Relaxed structures: Cs2Hg3Ge2S8

One point defect at a time was put into Cs2Hg3Ge2S8: Ge vacancy; H interstitial. The perfect cell has 30 atoms. Its lattice was held, and the atoms relaxed.

Cs2Hg3Ge2S8 (P-1), relaxed in PBEsol:
{"group": "P-1", "cell": {"a": 6.584, "b": 7.797, "c": 9.064, "alpha": 108.26, "beta": 91.64, "gamma": 107.92}, "sites": [["Cs", "2i", 0.3916, 0.5429, 0.7559], ["Ge", "2i", 0.2368, 0.8352, 0.2347], ["Hg", "1a", 0, 0, 0], ["Hg", "2i", 0.192, 0.9319, 0.6122], ["S", "2i", 0.0053, 0.7034, 0.0099], ["S", "2i", 0.1652, 0.6478, 0.3806], ["S", "2i", 0.2143, 0.1191, 0.3711], ["S", "2i", 0.4416, 0.1403, 0.846]]}

A neutral Ge vacancy in Cs2Hg3Ge2S8 (P-1), 30-atom cell, relaxed in PBEsol:
29
Lattice="4.1867 7.4179 0.0042 2.6585 -4.3463 -8.5266 -6.323 3.0737 -8.5237" pbc="T T T"
Cs -0.795 1.5 -15.281
S -2.358 -1.313 -14.274
Hg -0.185 5.936 -13.111
S -0.7 3.448 -11.948
Hg 1.9 3.529 -11.718
S 0.566 -0.563 -11.603
S -1.753 6.815 -11.582
Ge 0.729 -2.48 -10.506
Cs -2.617 0.735 -10.52
Ge -1.678 4.828 -10.482
S -3.782 4.308 -10.054
S 2.874 4.387 -9.736
Hg -6.248 2.993 -8.7
S 1.898 -2.228 -8.609
S -0.522 5.116 -8.592
S -1.376 8.162 -8.493
S 1.353 0.79 -8.388
Hg 0.478 3.003 -7.998
S -2.284 1.517 -7.154
S 2.884 0.677 -7.023
Ge -0.198 8.482 -6.604
Cs 3.25 5.801 -6.289
S 2.36 -0.551 -5.466
S 1.075 3.23 -5.355
S -0.383 6.705 -5.303
Hg -1.368 2.626 -5.162
Hg 1.517 1.227 -3.863
S -0.98 0.278 -3.186
Cs 1.252 4.678 -2.174

A neutral Ge vacancy in Cs2Hg3Ge2S8 (P-1), 30-atom cell, relaxed in r2SCAN:
29
Lattice="4.2073 7.5425 -0.0402 2.7001 -4.3842 -8.7403 -6.364 3.1822 -8.7609" pbc="T T T"
Cs -0.78 1.576 -15.751
S -2.384 -1.232 -14.594
Hg -0.188 6.212 -13.466
S -0.686 3.536 -12.271
Hg 1.876 3.634 -12.027
S 0.53 -0.658 -11.876
S -1.769 6.915 -11.878
Ge 0.801 -2.581 -10.827
Ge -1.653 4.91 -10.813
Cs -2.618 0.787 -10.723
S -3.752 4.382 -10.421
S 3.04 4.269 -10.04
S 1.956 -2.252 -8.927
Hg -6.296 3.112 -8.9
S -0.508 5.222 -8.92
S -1.42 8.411 -8.654
S 1.329 0.876 -8.571
Hg 0.463 3.109 -8.258
S 2.901 0.748 -7.252
S -2.368 1.683 -7.308
Ge -0.237 8.734 -6.771
Cs 3.241 5.983 -6.563
S 2.404 -0.455 -5.669
S 1.071 3.341 -5.513
S -0.384 6.953 -5.502
Hg -1.361 2.728 -5.292
Hg 1.601 1.352 -4.02
S -0.912 0.276 -3.311
Cs 1.232 4.828 -2.243

A neutral H interstitial in Cs2Hg3Ge2S8 (P-1), 30-atom cell, relaxed in PBEsol:
31
Lattice="4.1867 7.4179 0.0042 2.6585 -4.3463 -8.5266 -6.323 3.0737 -8.5237" pbc="T T T"
Cs -0.983 1.314 -14.96
S 1.397 5.73 -13.915
Hg -1.457 5.539 -13.673
S 0.692 -0.579 -11.744
Hg 1.584 4.525 -11.747
S -1.495 6.942 -11.707
S -0.785 3.448 -11.645
Ge 0.786 -2.384 -10.461
Cs -2.54 0.65 -10.471
Ge -1.649 5.107 -10.431
S 2.952 4.292 -9.803
S -3.741 4.691 -9.814
Hg 0.245 3.006 -8.57
S -0.423 5.381 -8.572
S 1.89 -2.048 -8.546
S 0.961 0.655 -8.51
Hg 6.813 3.02 -8.52
S -1.389 8.092 -8.498
S 4.163 1.53 -7.217
S -2.388 1.624 -7.2
Ge 2.059 1.022 -6.603
Ge -0.271 8.487 -6.62
Cs 3.104 5.718 -6.548
H -0.466 5.828 -6.49
S 1.257 2.761 -5.431
S 2.051 -0.752 -5.259
S -0.277 6.6 -5.344
Hg -1.273 2.315 -5.145
Hg 1.6 0.739 -3.321
S -0.965 0.316 -3.153
Cs 1.224 4.902 -2.103
